Relaxed structures: amorphous Ta60Si22Ti18 oxide

A learned potential made each cell by melting and quenching, and DFT then relaxed it at 0 K.

A cell of the glass, with its volume free (O69Si7Ta18Ti5), relaxed in r2SCAN+rVV10:
99
Lattice="11.1221 0 0 0 11.1221 0 0 0 11.1221" pbc="T T T"
O 4.039 9.79 0.108
O 9.002 8.219 0.422
Ta 1.257 6.535 0.496
O 2.546 0.333 0.709
O 10.4 2.347 0.659
Si 9.778 6.773 0.797
O 6.638 9.136 0.947
Ta 0.683 0.888 1.02
O 8.725 5.619 1.15
O 4.77 1.528 1.261
O 4.334 4.289 1.26
O 0.474 4.815 1.313
O 4.808 6.683 1.301
O 2.341 7.96 1.28
O 1.843 2.577 1.483
O 0.649 10.194 1.626
Ta 2.647 9.724 1.746
O 10.994 7.222 1.769
Ta 3.631 2.643 2.208
Ta 11.054 3.401 2.354
Ta 7.975 9.007 2.353
Ti 4.202 5.73 2.686
O 9.434 10.095 2.695
O 0.002 1.333 2.797
O 4.151 9.913 2.845
O 6.695 4.463 2.853
Ti 8.213 5.337 2.926
O 2.358 5.949 2.917
O 8.252 7.308 2.992
O 9.494 4.027 3.17
O 3.278 1.435 3.584
O 1.911 10.217 3.626
O 4.301 3.834 3.675
O 6.927 9.719 3.713
Ti 11.066 10.471 3.722
O 1.071 3.87 3.841
O 5.102 6.239 4.143
Si 1.495 5.396 4.21
O 0.15 6.244 4.546
Ta 3.638 10.877 4.524
O 10.976 8.868 4.584
Ta 5.842 4.464 4.71
O 5.426 0.432 4.754
O 7.614 5.473 4.964
Si 6.818 10.751 4.972
O 8.153 0.515 5.096
O 10.894 0.33 5.258
Si 10.761 7.517 5.41
O 2.457 5.475 5.495
O 6.601 2.94 5.567
O 4.147 9.327 5.58
O 9.185 7.422 5.77
O 2.596 0.404 6.089
Si 8.006 6.429 6.241
Ti 9.481 0.806 6.337
O 6.677 9.824 6.295
O 4.921 4.756 6.359
O 6.646 7.187 6.726
O 0.459 7.512 6.845
O 8.822 2.448 6.9
Ta 5.33 8.593 6.858
Si 7.198 2.583 7.032
Ta 3.42 5.603 7.127
O 3.791 7.373 7.295
O 8.559 5.521 7.451
O 6.587 1.188 7.624
O 8.901 10.772 7.597
Ta 1.835 0.8 7.722
O 2.477 2.598 7.866
O 11.083 1.456 7.995
O 1.824 5.152 8.111
O 1.16 10.041 8.06
O 6.835 3.707 8.152
Ta 0.603 8.375 8.516
O 5.176 9.375 8.513
Ti 7.544 0.106 8.741
O 4.189 4.993 8.959
O 3.073 0.359 9.094
O 9.982 8.646 9.099
Ta 7.91 4.901 9.162
Ta 2.42 3.827 9.368
O 8.053 6.81 9.618
O 7.541 9.395 9.614
O 8.559 1.198 9.723
Ta 10.282 2.087 9.73
O 9.292 3.81 9.667
O 0.782 3.203 9.909
O 1.603 7.682 9.915
Si 8.647 8.253 9.914
O 5.841 0.129 10.103
O 5.209 7.302 10.107
O 3.748 2.618 10.215
O 0.084 0.482 10.389
O 6.479 4.848 10.522
Ta 5.616 9.102 10.458
Ta 4.158 0.802 10.621
O 10.689 6.399 10.6
Ta 4.77 5.525 10.816
O 2.602 5.318 10.868

A cell of the glass, with its volume free (O69Si6Ta18Ti6), relaxed in r2SCAN+rVV10:
99
Lattice="11.1344 0 0 0 11.1344 0 0 0 11.1344" pbc="T T T"
O 0.339 5.397 0.145
O 7.008 9.447 0.323
Ta 9.499 6.147 0.534
Ti 3.625 7.885 0.48
O 0.189 10.652 0.456
O 5.479 6.789 0.586
O 1.932 8.45 0.67
Ti 4.727 5.144 0.809
O 3.044 3.896 0.986
O 7.898 6.872 1.174
O 1.312 2.109 1.294
Ta 6.521 8.199 1.573
O 4.657 8.882 1.634
Ti 0.625 9.339 1.609
O 7.899 0.422 1.803
O 10.711 7.766 1.797
Si 2.529 2.798 2.122
O 3.461 6.31 2.11
O 5.686 4.55 2.198
O 9.987 5.479 2.34
O 8.049 8.93 2.727
O 3.598 1.799 2.81
O 10.337 10.378 2.918
O 1.759 9.778 2.953
Si 10.705 6.714 3.07
Ta 8.635 10.707 3.319
O 1.904 3.609 3.453
O 6.08 8.073 3.643
O 7.479 6.068 3.744
O 1.023 6.418 3.717
O 8.164 3.574 3.838
Ta 6.45 4.454 3.917
Ta 2.941 6.327 3.892
O 5.737 10.912 3.891
O 5.788 2.67 4.103
O 1.189 0.828 4.335
O 9.812 7.366 4.265
O 3.41 8.042 4.321
Si 1.822 10.473 4.39
Ta 4.615 1.322 4.502
O 4.558 5.32 4.456
Ta 7.982 7.697 4.547
Ta 4.911 9.295 4.55
O 8.64 1.055 4.633
O 10.588 2.865 4.693
O 3.413 10.696 4.762
Si 8.992 2.622 4.857
Ta 1.304 2.588 4.986
O 8.279 9.633 5.084
O 3.221 2.351 5.561
O 1.204 9.572 5.562
O 2.589 5.865 5.904
O 6.43 4.724 5.963
O 5.41 1.136 6.232
O 7.915 6.887 6.244
O 5.628 8.957 6.152
O 8.62 3.228 6.333
Ti 4.55 5.309 6.443
O 1.266 3.771 6.571
O 10.185 5.421 6.733
Ti 8.781 10.441 6.722
O 10.239 0.362 6.834
Ta 8.262 5.047 6.821
O 1.44 1.35 7.018
Ta 0.91 5.725 6.996
Si 1.595 8.982 7.037
O 0.759 7.589 7.114
O 3.136 8.663 7.281
O 4.966 6.659 7.414
O 7.501 0.114 7.606
O 3.837 4.155 7.643
O 9.208 8.997 7.695
Si 0.37 0.396 7.823
Ta 2.671 2.69 7.85
Ta 5.811 0.924 8.084
O 1.003 10.063 8.093
Ta 4.896 8.515 8.222
O 4.988 10.356 8.231
O 3.967 1.595 8.42
O 6.637 2.657 8.501
O 7.861 4.984 8.583
O 1.374 5.417 8.751
O 6.759 8.295 8.849
O 0.076 1.097 9.241
Ti 8.463 8.696 9.324
O 1.925 3.002 9.639
O 4.119 8.344 9.914
Ta 7.345 3.616 9.97
O 8.841 10.421 9.965
O 6.096 0.565 10.099
O 9.474 7.434 10.213
O 2.689 0.271 10.536
Ta 1.864 4.776 10.546
O 8.16 2.081 10.724
O 5.739 4.13 10.728
O 3.265 5.974 10.694
Ta 1.146 0.973 10.856
O 8.744 4.641 10.921
Ta 7.63 0.227 11.022

A cell of the glass, with its volume free (O69Si7Ta18Ti5), relaxed in r2SCAN+rVV10:
99
Lattice="11.2532 0 0 0 11.2532 0 0 0 11.2532" pbc="T T T"
O 4.025 4.6 0.113
O 1.436 9.617 0.075
O 1.671 3.591 0.217
O 1.837 6.172 0.246
Ta 6.556 0.707 0.283
O 0.385 0.975 0.283
O 9.873 3.384 0.39
O 5.003 1.701 0.46
Ta 6.713 8.754 0.619
Ta 8.063 3.713 1.067
O 8.365 8.275 1.07
O 7.81 1.668 1.17
Ti 4.719 3.389 1.23
O 10.061 10.353 1.205
O 8.47 5.588 1.409
O 11.068 7.863 1.515
O 6.265 4.073 1.735
O 6.099 10.468 1.663
O 6.127 7.615 2.141
Ti 10.316 9.153 2.537
O 3.795 3.162 2.735
Ta 7.744 6.785 2.66
O 2.494 7.368 2.785
O 8.479 3.422 3.009
O 3.986 9.857 3.091
Si 5.444 10.54 3.223
O 0.65 9.571 3.364
O 8.863 8.056 3.505
O 5.229 0.839 3.573
Ta 2.423 8.881 3.615
O 9.109 10.61 3.862
O 7.464 5.631 4.098
O 10.975 1.359 4.234
O 0.798 3.832 4.187
O 6.488 9.759 4.175
O 2.343 1.525 4.427
Ta 4.122 2.255 4.383
Si 0.946 2.282 4.713
O 5.958 3.315 4.713
Ta 7.799 3.743 4.693
Ti 8.093 9.278 4.994
O 8.428 1.965 5.186
Ta 9.563 0.512 5.255
O 0.04 6.597 5.328
O 2.712 8.534 5.444
O 3.663 3.673 5.566
O 9.48 4.444 5.595
O 9.938 8.959 5.574
Ta 0.011 4.736 5.707
O 7.438 7.825 5.957
O 4.807 1.546 6.203
O 0.684 2.681 6.322
Si 10.729 7.815 6.311
O 8.219 10.682 6.382
O 10.887 0.243 6.686
Ti 5.178 3.473 6.679
O 7.085 3.847 6.958
Si 2.329 8.216 6.988
O 0.728 8.406 7.116
O 2.708 6.66 7.266
O 2.625 1.001 7.396
O 9.692 7.089 7.382
O 4.621 4.923 7.635
O 0.123 5.026 7.585
Ta 0.867 1.136 7.778
O 8.362 1.548 7.776
Ta 7.544 7.619 7.797
O 3.07 9.338 7.905
Ti 4.552 0.873 7.997
O 5.988 10.968 8.015
O 5.714 7.971 8.182
Si 3.417 5.696 8.349
O 5.403 2.509 8.407
O 8.262 9.145 8.509
Ta 7.83 11.051 8.462
Ta 7.496 2.981 8.684
Ta 9.89 5.559 8.675
O 9.26 3.793 8.808
O 7.973 6.046 8.751
O 0.334 2.429 9.086
O 2.414 4.751 9.234
O 0.982 10.952 9.164
O 3.719 0.172 9.537
O 4.055 6.55 9.566
O 1.79 8.01 9.568
O 9.467 0.019 9.658
Si 5.059 7.764 9.659
O 7.12 1.271 9.783
Ta 2.653 9.815 9.751
O 10.743 6.107 10.209
O 10.492 8.74 10.2
O 4.338 8.991 10.449
O 7.329 3.69 10.524
O 6.352 7.421 10.588
O 7.034 10.242 10.615
Ta 10.811 10.507 10.712
Ta 0.17 2.652 10.935
Si 2.522 4.87 10.87
Ta 0.631 7.581 11.019

A cell of the glass, with its volume free (O69Si6Ta18Ti6), relaxed in r2SCAN+rVV10:
99
Lattice="11.0899 0 0 0 11.0899 0 0 0 11.0899" pbc="T T T"
Si 8.405 2.919 0.06
O 8.695 4.524 0.121
O 7.33 7.494 0.259
O 3.652 11.031 0.482
Ta 0.537 9.114 0.656
O 5.397 2.049 0.773
O 3.137 3.508 0.821
Ti 10.741 5.177 0.794
O 6.125 10.583 0.816
O 6.214 4.713 0.977
O 2.304 8.59 1.054
O 0.099 3.491 1.226
O 10.686 10.926 1.17
Ta 7.681 5.938 1.264
O 1.332 5.721 1.388
Ta 4.634 9.694 1.416
Ta 2.954 6.7 1.453
O 7.905 2.586 1.573
Ta 4.899 3.528 1.729
O 9.475 6.006 1.911
Ta 1.76 3.075 2.068
O 4.531 7.832 2.138
O 1.462 1.249 2.25
O 4.118 5.469 2.33
O 0.146 9.199 2.653
O 6.935 6.442 2.9
Ta 0.054 0.15 3.175
O 9.806 1.6 3.21
O 3.521 3.04 3.223
O 4.709 10.219 3.334
Ta 8.019 2.329 3.428
O 6.018 3.052 3.376
O 2.137 7.259 3.36
Ti 5.241 6.667 3.584
O 0.971 3.8 3.669
O 7.437 0.681 4.083
O 7.904 8.63 4.25
Ta 0.96 8.26 4.299
O 1.463 10.163 4.393
O 9.856 10.548 4.502
O 5.154 5.237 4.603
O 10.333 7.445 4.638
O 0.931 1.294 4.759
O 8.339 3.594 4.795
O 4.938 8.033 4.817
Si 4.789 9.63 4.84
Ta 4.569 3.408 4.933
Si 8.829 7.661 5.2
Ta 8.11 10.336 5.158
Ta 1.041 3.084 5.417
O 4.868 1.651 5.55
O 2.767 3.767 5.6
O 8.169 6.236 5.576
O 6.079 10.222 5.802
O 3.682 10.288 5.851
Ti 1.971 0.198 6.086
O 10.545 3.746 6.123
O 1.617 7.98 6.062
Ta 8.907 4.669 6.372
O 8.819 8.723 6.476
O 5.023 4.014 6.714
O 8.407 0.031 6.875
Ta 5.165 0.42 7.138
O 1.378 1.972 7.06
O 0.952 10.357 7.099
O 10.101 5.827 7.372
O 3.305 0.77 7.564
O 6.25 1.899 7.695
O 7.896 3.933 7.749
Ti 1.519 8.58 7.765
Si 4.408 4.657 8.049
O 4.135 6.221 8.045
Ta 9.254 9.915 8.143
O 10.65 8.618 8.333
O 2.958 3.968 8.435
O 3.202 8.904 8.438
Si 6.725 3.143 8.609
Ta 2.5 2.185 8.728
O 1.363 6.997 8.658
O 6.135 7.593 8.948
O 5.443 10.88 8.89
O 10.06 0.23 9.003
Ta 10.602 6.623 9.017
O 5.587 4.202 9.1
O 8.685 6.876 9.282
Ta 4.248 7.639 9.369
O 8.023 9.37 9.437
O 4.033 1.849 9.695
Si 7.496 7.837 9.754
O 1.213 1.892 10.048
O 7.344 2.531 9.979
O 10.961 5.121 10.06
O 0.915 10.183 10.284
Ti 10.947 0.762 10.533
Ti 5.084 0.641 10.661
O 3.477 6.479 10.736
O 4.719 8.726 10.821
O 9.681 2 10.867
O 10.782 7.656 10.966

A cell of the glass, with its volume free (O69Si7Ta18Ti5), relaxed in r2SCAN+rVV10:
99
Lattice="11.192 0 0 0 11.192 0 0 0 11.192" pbc="T T T"
Ta 4.102 1.225 0.144
O 5.783 8.414 0.282
O 7.77 4.411 0.423
O 0.387 10.536 0.356
Ti 10.225 7.413 0.594
O 2.333 0.995 0.724
O 2.262 5.926 0.745
O 8.611 8.259 0.73
Ta 9.856 0.706 0.904
Ta 7.31 9.617 0.892
O 8.486 2.047 1.211
O 4.883 11.056 1.191
Ta 3.043 4.314 1.454
O 4.303 2.491 1.825
O 8.567 10.755 1.77
Ti 1.327 11.129 1.823
O 10.686 6.671 2.13
Ta 7.876 3.524 2.198
O 11.125 1.041 2.255
O 1.704 3.703 2.358
O 6.383 9.444 2.514
O 4.125 5.362 2.685
O 8.318 5.31 2.751
O 2.911 10.757 2.867
Ta 4.673 10.181 3.039
O 0.493 9.744 3.081
O 6.281 3.252 3.182
O 4.083 8.29 3.161
Si 4.968 2.256 3.276
Ti 9.583 6.297 3.49
O 9.025 2.904 3.587
O 5.588 0.775 3.653
O 8.768 7.866 3.911
Ta 4.235 6.676 4.111
O 3.809 2.518 4.358
O 10.656 5.095 4.427
O 6.032 6.281 4.457
O 2.64 5.8 4.836
O 7.523 10.184 4.776
Ta 0.497 9.643 4.877
O 0.419 7.587 5.011
Si 8.49 8.934 5.09
O 4.831 10.135 5.106
Si 8.765 2.905 5.181
Ta 0.856 5.85 5.4
O 0.563 0.321 5.467
O 7.677 1.719 5.491
O 2.264 9.454 5.535
O 9.912 9.546 5.556
Ta 6.468 0.303 5.682
O 8.1 4.294 5.671
Ti 6.452 5.109 5.808
O 10.165 2.584 5.925
O 4.94 4.158 5.885
O 4.166 7.716 5.855
O 1.791 3.27 6.011
Si 3.778 9.258 6.067
Ta 3.74 2.733 6.285
O 7.802 8.096 6.287
O 5.016 1.355 6.424
Ta 0.616 1.871 6.517
O 2.503 1.157 7.249
O 0.325 5.688 7.163
O 6.327 6.027 7.28
O 7.017 10.958 7.398
O 3.805 9.989 7.52
Ta 7.41 7.493 8.028
O 3.98 3.397 8.126
O 0.096 2.055 8.305
O 8.888 6.22 8.264
O 10.122 10.679 8.259
Si 2.959 11.143 8.294
O 5.611 8.198 8.549
Ti 10.819 6.332 8.755
O 10.916 8.144 8.792
O 8.672 1.562 8.928
O 8.257 8.959 8.861
O 1.591 10.456 8.884
Ta 8.167 10.884 8.971
O 6.76 4.054 9.063
O 9.69 3.967 9.222
Si 10.031 2.388 9.292
O 3.788 0.499 9.564
O 1.235 6.03 9.566
Ta 11.143 9.881 9.59
Ta 4.927 3.731 9.683
Ta 8.151 5.011 9.892
O 7.05 6.623 9.914
Ta 5.107 7.389 10.139
O 3.21 7.749 10.247
O 4.775 5.487 10.41
O 7.011 10.737 10.494
O 5.626 2.221 10.577
O 9.864 6.13 10.601
O 9.502 10.574 10.561
O 10.528 1.913 10.747
Si 1.891 6.93 10.743
O 3.379 3.296 10.908
O 0.71 8.03 11.172

A cell of the glass, with its volume free (O69Si7Ta18Ti5), relaxed in r2SCAN+rVV10:
99
Lattice="11.0518 0 0 0 11.0518 0 0 0 11.0518" pbc="T T T"
Si 4.166 6.949 0.276
O 2.7 6.414 0.724
Ta 6.896 7.029 0.822
O 2.048 9.215 0.827
O 10.881 0.06 0.939
O 7.007 8.966 0.904
O 0.024 5.954 1.008
O 4.627 2.613 1.074
O 8.854 2.67 1.099
Si 1.836 2.936 1.111
Ta 9.874 4.525 1.141
Ta 1.195 7.508 1.106
O 6.572 1.214 1.234
O 0.189 3.002 1.266
O 8.238 5.594 1.41
Ti 2.86 10.761 1.412
O 2.223 1.416 1.516
O 4.915 7.607 1.564
O 4.623 10.552 1.765
Ta 9.831 1.359 1.95
Ta 6.514 10.516 2.017
O 2.403 4.058 2.116
O 8.508 0.034 2.443
Ta 5.619 2.363 2.694
O 6.845 3.687 2.786
O 6.798 6.754 2.79
O 1.176 7.705 2.928
O 9.697 4.434 3.092
O 2.283 10.293 3.243
Ti 7.883 5.225 3.514
O 3.7 6.029 3.521
O 10.136 9.221 3.459
O 6.966 9.269 3.477
O 6.126 0.77 3.647
O 10.282 1.927 3.649
O 4.44 8.883 3.722
O 4.133 2.962 3.825
Ta 5.166 7.157 3.751
Ta 2.876 4.337 3.962
Ta 8.572 9.798 4.274
O 1.056 3.956 4.41
O 8.825 6.476 4.449
Si 3.404 9.915 4.394
Ta 0.803 8.946 4.476
O 6.207 5.317 4.681
Ta 10.295 3.631 4.901
O 4.015 0.153 5.103
O 8.683 0.377 5.144
O 8.287 3.934 5.088
O 2.511 8.935 5.345
O 0.356 10.577 5.376
O 5.505 7.506 5.577
O 0.062 7.716 5.622
O 3.161 4.813 5.805
O 8.538 8.653 5.823
O 5.832 2.618 5.962
O 6.284 9.979 6.058
Ti 10.198 0.62 6.163
O 10.37 5.113 6.19
Ta 9.537 6.773 6.247
Ta 5.496 0.678 6.27
O 10.509 2.418 6.307
Ta 6.647 4.289 6.256
Ta 6.703 8.266 6.828
O 7.646 6.504 6.881
Si 3.623 5.235 7.284
O 7.141 0.863 7.382
O 5.234 4.985 7.355
O 3.256 6.765 7.648
O 4.377 0.472 7.711
O 7.872 3.901 7.742
O 9.712 10.956 7.659
O 9.92 7.393 8.116
O 2.919 9.328 8.127
O 5.38 8.232 8.153
O 2.793 4.359 8.35
O 7.8 9.139 8.431
O 2.095 1.768 8.465
Si 3.806 8.033 8.464
Ta 8.033 0.063 8.8
Ta 2.748 0.014 8.918
Si 2.84 3.018 9.216
O 9.018 1.674 9.426
O 4.377 2.561 9.433
Ta 8.345 3.38 9.455
Ti 9.159 8.221 9.473
O 0.994 10.58 9.642
O 6.552 0.425 9.924
O 3.773 7.866 10.071
O 9.38 10.104 10.091
O 9.591 4.514 10.257
O 6.76 3.302 10.372
O 8.11 7.1 10.375
O 3.555 0.122 10.537
O 2.119 3.313 10.625
Ti 5.558 1.921 10.654
Si 10.915 10.127 10.696
O 5.515 6.076 10.896
O 10.881 8.451 10.922
